Relaxed structures from a DFT study of N in place of O at the 180° domain wall on (110) in polar orthorhombic (Pca21) Hf0.5Zr0.5O2

They can include metastable forms and reference structures, such as a clean host or a free molecule. Learned potentials proposed many of the starting structures, and made any amorphous part.

The defect with the wall at one place (Hf36NO143Zr36, charge -1), relaxed in r2SCAN+rVV10:
216
Lattice="10.1258 0 0 5.0629 7.2776 0 0.0004 -2.2373 32.5797" pbc="T T T"
O 2.265 2.009 0.036
O 7.328 2.009 0.036
Zr 7.717 3.934 0.723
Zr 12.78 3.934 0.723
Zr 2.467 0.147 0.834
Zr 7.53 0.147 0.834
O 4.629 2.894 1.021
O 9.692 2.894 1.021
O 6.357 5.624 1.011
O 11.42 5.624 1.011
O 8.899 5.66 1.107
O 13.962 5.66 1.107
O 3.802 0.577 2.445
O 8.864 0.577 2.445
O 7.035 3.269 2.516
O 12.098 3.27 2.516
O 1.259 0.603 2.629
O 6.322 0.603 2.629
Hf 5.082 6.089 2.747
Hf 10.145 6.089 2.746
Hf 5.108 2.309 2.899
Hf 10.17 2.309 2.899
O 4.474 4.248 3.389
O 9.536 4.248 3.389
O 6.968 5.745 3.746
O 12.03 5.745 3.747
Zr 7.629 0.449 4.332
Zr 2.565 0.45 4.331
Zr 7.639 3.965 4.456
Zr 12.702 3.965 4.456
O 3.842 2.12 4.615
O 8.905 2.12 4.616
O 9.478 6.647 4.647
O 14.54 6.647 4.648
O 6.359 2.245 4.707
O 11.422 2.246 4.707
O 1.868 -0.151 6.13
O 6.932 -0.152 6.131
O 3.846 4.305 6.116
O 8.909 4.305 6.115
O 6.361 4.42 6.227
O 11.424 4.42 6.227
Hf 5.095 2.584 6.382
Hf 10.158 2.584 6.383
Hf 5.092 6.095 6.511
Hf 10.156 6.095 6.508
O 4.414 0.764 6.979
O 9.478 0.765 6.981
O 6.938 2.264 7.408
O 12.002 2.264 7.407
Zr 7.623 4.232 7.969
Zr 12.688 4.231 7.97
Zr 2.557 0.473 8.092
Zr 7.623 0.473 8.095
O 8.894 5.915 8.215
O 13.957 5.914 8.219
O 4.411 3.146 8.295
O 9.472 3.149 8.294
O 6.344 6.037 8.326
O 11.408 6.035 8.328
O 3.84 0.807 9.738
O 8.9 0.809 9.743
O 6.918 3.64 9.766
O 11.985 3.645 9.767
O 1.29 0.936 9.855
O 6.358 0.926 9.858
Hf 5.092 6.37 10.03
Hf 10.152 6.371 10.016
Hf 5.087 2.596 10.146
Hf 10.147 2.606 10.148
O 4.406 4.552 10.612
O 9.468 4.56 10.607
O 6.947 6.06 11.016
O 11.997 6.057 11.036
Zr 2.549 0.742 11.601
Zr 7.632 0.729 11.61
Zr 7.606 4.254 11.721
Zr 12.677 4.259 11.726
O 3.823 2.423 11.846
O 8.885 2.432 11.847
O 4.406 -0.336 11.929
O 9.474 -0.335 11.928
O 6.341 2.518 11.96
O 11.4 2.549 11.961
O 6.907 0.139 13.422
O 1.842 0.17 13.391
O 8.876 4.603 13.385
O 13.94 4.58 13.392
O 6.326 4.713 13.405
O 11.398 4.728 13.455
Hf 5.087 2.87 13.648
Hf 10.148 2.883 13.664
Hf 5.068 -0.889 13.781
Hf 10.154 -0.903 13.838
O 4.421 1.067 14.267
O 9.442 1.086 14.265
O 6.945 2.588 14.656
O 12.008 2.57 14.653
Zr 12.657 4.511 15.198
Zr 7.564 4.581 15.202
Zr 7.573 0.763 15.344
Zr 2.494 0.706 15.366
O 3.809 -1.044 15.474
O 8.797 -1.04 15.467
N 1.228 -1.017 15.635
O 6.285 -1.015 15.648
O 4.484 3.514 15.567
O 9.588 3.537 15.573
O 6.322 1.178 16.995
O 11.397 1.208 17.023
O 3.819 1.22 17.092
O 8.876 1.224 17.071
O 7.142 3.867 17.077
O 12.196 3.884 17.067
Hf 10.048 -0.583 17.212
Hf 4.971 -0.579 17.265
Hf 5.16 2.907 17.382
Hf 10.225 2.905 17.377
O 4.773 4.826 18.016
O 9.87 4.825 18.036
O 2.931 -0.857 18.178
O 7.911 -0.863 18.156
Zr 2.521 1.072 18.821
Zr 7.584 1.064 18.812
Zr 7.772 4.552 18.931
Zr 12.827 4.562 18.932
O 10.678 0.016 19.136
O 8.945 2.749 19.133
O 3.882 2.752 19.134
O 5.591 0.048 19.151
O 6.401 2.786 19.231
O 11.469 2.798 19.239
O 3.189 0.403 20.648
O 8.257 0.403 20.635
O 6.439 4.981 20.567
O 11.499 4.995 20.575
O 14.043 5.016 20.748
Hf 5.154 3.224 20.845
Hf 10.218 3.228 20.847
O 8.979 5.014 20.753
Hf 5.121 -0.551 21.005
Hf 10.19 -0.552 20.99
O 5.753 1.387 21.531
O 10.814 1.386 21.523
O 3.268 2.886 21.876
O 8.331 2.884 21.876
Zr 7.666 4.866 22.429
Zr 12.733 4.869 22.428
Zr 7.656 1.101 22.55
Zr 2.591 1.103 22.552
O 1.322 -0.747 22.736
O 6.386 -0.746 22.743
O 3.868 -0.622 22.838
O 8.932 -0.621 22.832
O 5.82 3.784 22.771
O 10.886 3.782 22.772
O 6.398 1.44 24.247
O 11.459 1.438 24.247
O 3.88 1.555 24.347
O 8.943 1.555 24.346
O 8.359 4.26 24.254
O 13.423 4.262 24.254
Hf 5.141 -0.276 24.481
Hf 10.202 -0.277 24.478
Hf 5.141 3.232 24.609
Hf 10.204 3.232 24.609
O 5.809 5.183 25.114
O 10.87 5.182 25.116
O 3.294 -0.59 25.536
O 8.356 -0.59 25.534
Zr 2.612 1.369 26.07
Zr 7.676 1.369 26.069
Zr 7.674 4.886 26.183
Zr 12.737 4.886 26.183
O 6.395 3.047 26.34
O 11.458 3.047 26.34
O 5.826 0.29 26.424
O 10.888 0.289 26.423
O 3.88 3.159 26.448
O 8.943 3.159 26.448
O 3.31 0.767 27.91
O 8.373 0.767 27.91
O 6.404 5.219 27.861
O 11.467 5.219 27.861
O 8.951 5.35 27.943
O 14.014 5.35 27.943
Hf 5.136 3.509 28.113
Hf 10.199 3.509 28.113
Hf 5.152 -0.263 28.249
Hf 10.215 -0.263 28.248
O 5.798 1.708 28.771
O 10.862 1.708 28.77
O 8.313 3.204 29.121
O 13.376 3.205 29.121
Zr 7.679 5.154 29.673
Zr 12.742 5.154 29.673
Zr 2.645 1.383 29.823
Zr 7.708 1.383 29.823
O 1.388 -0.412 29.932
O 6.451 -0.413 29.932
O 5.724 4.155 30.038
O 10.788 4.155 30.038
O 3.938 -0.393 30.13
O 9.001 -0.393 30.13
O 3.908 1.809 31.455
O 8.971 1.809 31.455
O 8.159 4.515 31.531
O 13.222 4.515 31.531
O 6.419 1.855 31.557
O 11.482 1.855 31.557
Hf 5.27 0.052 31.73
Hf 10.333 0.052 31.73
Hf 5.069 3.531 31.857
Hf 10.132 3.531 31.857
O 0.374 -1.822 32.478
O 5.438 -1.822 32.478

The defect with the wall at one place (Hf36NO143Zr36, charge -1), relaxed in r2SCAN+rVV10:
216
Lattice="10.1258 0 0 5.0629 7.2776 0 0.0004 -2.2373 32.5797" pbc="T T T"
O 2.266 2.009 0.036
O 7.329 2.009 0.036
Zr 7.717 3.935 0.723
Zr 12.78 3.935 0.723
Zr 2.466 0.148 0.834
Zr 7.529 0.148 0.835
O 4.63 2.895 1.021
O 9.693 2.895 1.021
O 6.357 5.624 1.012
O 11.42 5.624 1.012
O 8.898 5.66 1.108
O 13.961 5.66 1.108
O 3.801 0.578 2.445
O 8.864 0.578 2.446
O 7.036 3.269 2.516
O 12.099 3.269 2.517
O 1.259 0.603 2.63
O 6.322 0.602 2.63
Hf 5.081 6.088 2.748
Hf 10.144 6.089 2.747
Hf 5.107 2.309 2.899
Hf 10.17 2.309 2.899
O 4.474 4.248 3.391
O 9.537 4.248 3.39
O 6.968 5.745 3.747
O 12.03 5.744 3.747
Zr 7.628 0.45 4.332
Zr 2.565 0.45 4.331
Zr 7.639 3.965 4.456
Zr 12.702 3.965 4.457
O 3.841 2.12 4.616
O 8.904 2.12 4.616
O 9.477 6.647 4.647
O 14.54 6.647 4.648
O 6.359 2.245 4.708
O 11.421 2.246 4.708
O 1.868 -0.151 6.13
O 6.932 -0.152 6.131
O 3.846 4.305 6.116
O 8.908 4.305 6.115
O 6.361 4.42 6.228
O 11.424 4.42 6.228
Hf 5.095 2.584 6.382
Hf 10.157 2.584 6.383
Hf 5.092 6.095 6.511
Hf 10.156 6.095 6.507
O 4.414 0.764 6.979
O 9.478 0.765 6.981
O 6.938 2.264 7.41
O 12.002 2.265 7.408
Zr 7.623 4.232 7.97
Zr 12.688 4.231 7.971
Zr 2.558 0.473 8.091
Zr 7.623 0.474 8.095
O 8.894 5.914 8.214
O 13.957 5.914 8.219
O 4.412 3.148 8.295
O 9.473 3.149 8.295
O 6.345 6.037 8.326
O 11.408 6.036 8.329
O 3.842 0.808 9.733
O 8.902 0.81 9.74
O 6.917 3.64 9.768
O 11.985 3.645 9.769
O 1.289 0.936 9.857
O 6.359 0.926 9.862
Hf 5.09 6.369 10.027
Hf 10.15 6.37 10.014
Hf 5.088 2.597 10.145
Hf 10.147 2.609 10.148
O 4.402 4.552 10.613
O 9.462 4.559 10.607
O 6.94 6.055 11.018
O 11.986 6.051 11.043
Zr 2.55 0.744 11.597
Zr 7.633 0.73 11.609
Zr 7.604 4.258 11.725
Zr 12.678 4.264 11.731
O 3.821 2.425 11.845
O 8.883 2.433 11.845
O 4.398 -0.343 11.923
O 9.467 -0.345 11.923
O 6.337 2.528 11.966
O 11.397 2.563 11.968
O 1.831 0.188 13.371
O 6.903 0.151 13.405
O 8.875 4.6 13.392
O 13.938 4.576 13.403
O 6.327 4.705 13.433
O 11.4 4.721 13.494
Hf 5.075 2.869 13.647
Hf 10.136 2.881 13.665
Hf 5.072 -0.884 13.777
Hf 10.154 -0.897 13.834
O 4.394 1.059 14.238
O 9.413 1.075 14.231
O 6.893 2.58 14.694
O 11.955 2.565 14.698
Zr 12.654 4.514 15.23
Zr 7.561 4.579 15.227
Zr 7.595 0.777 15.347
Zr 2.517 0.72 15.361
O 8.916 6.206 15.502
O 13.899 6.211 15.5
N 1.276 -0.971 15.589
O 6.332 -0.954 15.605
O 4.387 3.445 15.583
O 9.475 3.462 15.585
O 3.817 1.096 17.032
O 8.882 1.109 17.011
O 6.333 1.226 17.112
O 11.397 1.246 17.139
O 6.934 3.897 17.09
O 11.98 3.931 17.08
Hf 10.167 -0.614 17.228
Hf 5.086 -0.606 17.276
Hf 5.076 2.9 17.409
Hf 10.131 2.903 17.404
O 4.433 4.863 17.935
O 9.493 4.871 17.947
O 1.915 -0.911 18.328
O 6.973 -0.912 18.294
Zr 2.546 1.039 18.834
Zr 7.624 1.033 18.83
Zr 7.585 4.541 18.978
Zr 12.658 4.547 18.979
O 3.786 2.747 19.107
O 8.85 2.745 19.109
O 4.508 0.04 19.214
O 9.559 0.047 19.217
O 6.296 2.76 19.306
O 11.364 2.778 19.308
O 6.331 4.964 20.637
O 11.398 4.973 20.633
O 2.076 0.404 20.713
O 7.14 0.399 20.704
O 8.885 5.015 20.73
O 13.948 5.013 20.727
Hf 4.969 3.21 20.89
Hf 10.032 3.213 20.888
Hf 5.171 -0.583 21.014
Hf 10.234 -0.579 21.002
O 4.802 1.338 21.663
O 9.864 1.341 21.663
O 7.972 2.932 21.795
O 13.039 2.933 21.798
Zr 7.586 4.861 22.456
Zr 12.652 4.861 22.456
Zr 2.713 1.068 22.574
Zr 7.777 1.069 22.569
O 3.888 -0.733 22.768
O 8.951 -0.732 22.762
O 5.61 3.816 22.777
O 10.675 3.818 22.775
O 1.346 -0.695 22.868
O 6.409 -0.695 22.866
O 6.447 1.5 24.208
O 11.509 1.501 24.209
O 8.263 4.192 24.27
O 13.326 4.194 24.271
O 3.924 1.527 24.384
O 8.987 1.527 24.382
Hf 5.16 -0.263 24.485
Hf 10.223 -0.263 24.482
Hf 5.133 3.234 24.64
Hf 10.196 3.235 24.638
O 5.756 5.176 25.155
O 10.818 5.176 25.155
O 3.267 -0.599 25.503
O 8.329 -0.599 25.501
Zr 2.614 1.376 26.069
Zr 7.677 1.376 26.068
Zr 7.664 4.887 26.185
Zr 12.727 4.887 26.185
O 5.824 0.302 26.409
O 10.886 0.302 26.408
O 6.394 3.041 26.375
O 11.456 3.042 26.374
O 3.875 3.158 26.46
O 8.939 3.158 26.459
O 3.304 0.761 27.905
O 8.367 0.761 27.905
O 6.401 5.231 27.867
O 11.464 5.23 27.867
O 8.95 5.352 27.942
O 14.012 5.352 27.942
Hf 5.137 3.513 28.118
Hf 10.2 3.513 28.117
Hf 5.152 -0.26 28.248
Hf 10.215 -0.26 28.248
O 5.789 1.704 28.777
O 10.853 1.704 28.776
O 8.307 3.205 29.123
O 13.371 3.205 29.123
Zr 7.68 5.157 29.674
Zr 12.743 5.157 29.674
Zr 2.644 1.384 29.823
Zr 7.707 1.384 29.823
O 1.388 -0.412 29.935
O 6.451 -0.412 29.935
O 5.724 4.156 30.042
O 10.787 4.156 30.041
O 3.94 -0.391 30.126
O 9.003 -0.391 30.126
O 3.907 1.809 31.455
O 8.97 1.809 31.455
O 8.16 4.517 31.532
O 13.223 4.516 31.532
O 6.42 1.855 31.557
O 11.482 1.855 31.557
Hf 5.271 0.053 31.73
Hf 10.333 0.053 31.73
Hf 5.068 3.532 31.858
Hf 10.131 3.532 31.858
O 0.374 -1.821 32.481
O 5.437 -1.821 32.481
